Relaxed surfaces of Cu2BeSnTe4 (I-42m)

Miller indices refer to the conventional cell with roughly a = 6.0 Å, c = 12.0 Å. A slab's termination, or an adsorbate's site, needn't be the most stable one. Unless it was free, the lattice is the bulk crystal's, which may come from another functional.

A (001) slab (3 Be, 6 Cu, 3 Sn and 12 Te atoms), relaxed in r2SCAN:
24
Lattice="5.9868 0 0 0 5.9868 0 0 0 32.3788" pbc="T T F"
Cu 0 2.993 8.32
Te 1.521 1.165 8.553
Te 4.466 4.822 8.553
Sn 2.993 2.993 10.137
Be 0 0 10.163
Te 4.649 1.368 11.752
Te 1.338 4.618 11.752
Cu 2.993 0 13.15
Cu 0 2.993 13.196
Te 1.647 1.637 14.607
Te 4.34 4.35 14.607
Sn 0 0 16.189
Be 2.993 2.993 16.189
Te 4.34 1.637 17.771
Te 1.647 4.35 17.771
Cu 2.993 0 19.229
Cu 0 2.993 19.183
Te 1.338 1.368 20.627
Te 4.649 4.618 20.627
Be 0 0 22.216
Sn 2.993 2.993 22.242
Te 4.466 1.165 23.826
Te 1.521 4.822 23.826
Cu 0 2.993 24.059

A (001) slab (3 Be, 6 Cu, 3 Sn and 12 Te atoms), relaxed in r2SCAN with the first 12 atoms held:
24
Lattice="5.9868 0 0 0 5.9868 0 0 0 30.9459" pbc="T T F"
Te 4.342 1.645 11.74
Te 1.645 4.342 11.74
Cu 2.993 0 13.173
Cu 0 2.993 13.173
Te 1.348 1.348 14.606
Te 4.638 4.638 14.606
Be 0 0 16.189
Sn 2.993 2.993 16.189
Te 4.638 1.348 17.773
Te 1.348 4.638 17.773
Cu 2.993 0 19.206
Cu 0 2.993 19.206
Cu 2.993 0 7.523
Cu 0 2.993 7.523
Te 1.784 1.784 8.48
Te 4.203 4.203 8.48
Sn 0 0 10.059
Be 2.993 2.993 10.27
Te 1.63 1.63 20.621
Te 4.357 4.357 20.621
Be 2.993 2.993 22.241
Sn 0 0 22.281
Te 4.347 1.64 23.782
Te 1.64 4.347 23.782

A (112) slab (3 Be, 6 Cu, 3 Sn and 12 Te atoms), relaxed in r2SCAN with the first 8 atoms held:
24
Lattice="7.37 0 0 0 8.4666 0 0 0 22.2052" pbc="T T F"
Sn 4.938 0 10.605
Cu 1.253 2.117 10.605
Be 4.938 4.233 10.605
Cu 1.253 6.35 10.605
Te 2.547 4.233 11.257
Te 6.235 2.326 11.515
Te 6.235 6.14 11.515
Te 2.306 0 11.6
Sn 7.3 4.233 6.566
Be 0.076 0 7.737
Te 5.061 0 7.68
Cu 3.712 2.095 7.728
Cu 3.712 6.371 7.728
Te 1.241 2.03 7.998
Te 1.241 6.436 7.998
Te 4.9 4.233 8.158
Be 2.528 0 14.073
Cu 6.176 2.066 14.095
Sn 2.501 4.233 14.088
Cu 6.176 6.401 14.095
Te 0.169 0 14.737
Te 7.235 4.233 14.995
Te 3.761 1.93 15.063
Te 3.761 6.537 15.063

A (110) slab (3 Be, 6 Cu, 3 Sn and 12 Te atoms), relaxed in r2SCAN with the first 8 atoms held:
24
Lattice="7.37 0 0 -2.5068 6.9306 0 0 0 25.0729" pbc="T T F"
Te 6.074 0.91 11.373
Cu 3.685 0 11.583
Cu -1.253 3.465 11.583
Te 1.135 4.375 11.793
Sn 0 0 13.7
Te 2.632 0.995 13.7
Be 2.432 3.465 13.7
Te 4.823 4.117 13.7
Te 1.191 4.336 7.068
Te 6.25 0.786 7.385
Cu -0.905 3.22 7.875
Cu 1.528 6.686 7.875
Be 7.317 0.037 9.374
Sn 2.378 3.503 9.411
Te 2.364 0.685 9.491
Te 5.023 4.474 9.491
Te 1.173 4.348 15.593
Cu -1.245 3.488 15.849
Cu 1.16 6.915 15.849
Te 6.093 0.896 16.047
Be -2.1 6.645 17.392
Te 2.474 0.693 18.018
Te 5.053 4.368 18.018
Sn 2.245 3.596 18.177

A (111) slab (6 Be, 12 Cu, 6 Sn and 24 Te atoms), relaxed in r2SCAN with the first 19 atoms held:
48
Lattice="8.4666 0 0 -4.2333 12.7869 0 0 0 25.9373" pbc="T T F"
Te 0 3.428 10.808
Be 0 11.385 11.135
Sn 4.233 11.385 11.135
Te 2.326 0.093 11.659
Te 6.14 0.093 11.659
Cu -2.117 7.838 12.133
Cu 2.117 7.838 12.133
Te 0 9.26 12.41
Te 4.233 9.121 12.805
Be 0 4.291 13.132
Sn 4.233 4.291 13.132
Te -1.907 5.785 13.656
Te 1.907 5.785 13.656
Cu 2.117 0.744 14.13
Cu 6.35 0.744 14.13
Te 0 2.166 14.407
Te 4.233 2.027 14.803
Sn 0 9.984 15.129
Be 4.233 9.984 15.129
Sn 0 12.724 6.729
Te 2 1.63 7.552
Te 6.466 1.63 7.552
Be 0 0.385 7.781
Te 4.233 10.779 8.342
Sn 0 5.331 8.64
Cu -2.154 9.426 8.763
Cu 2.154 9.426 8.763
Te 0 10.688 8.814
Te -2.201 7.078 9.635
Te 2.201 7.078 9.635
Be 4.233 5.875 9.739
Cu 2.093 2.123 10.069
Cu 6.374 2.123 10.069
Te 4.233 3.553 10.396
Te -2.318 11.48 15.651
Te 2.318 11.48 15.651
Cu -2.152 6.514 16.126
Cu 2.152 6.514 16.126
Te 4.233 7.959 16.413
Te 0 7.76 16.762
Sn 0 3.034 17.12
Be 4.233 2.985 17.134
Te 2.316 4.482 17.702
Te 6.151 4.482 17.702
Cu 2.123 0.033 17.756
Cu 6.343 0.033 17.756
Te 4.233 1.065 18.594
Te 0 0.842 18.822
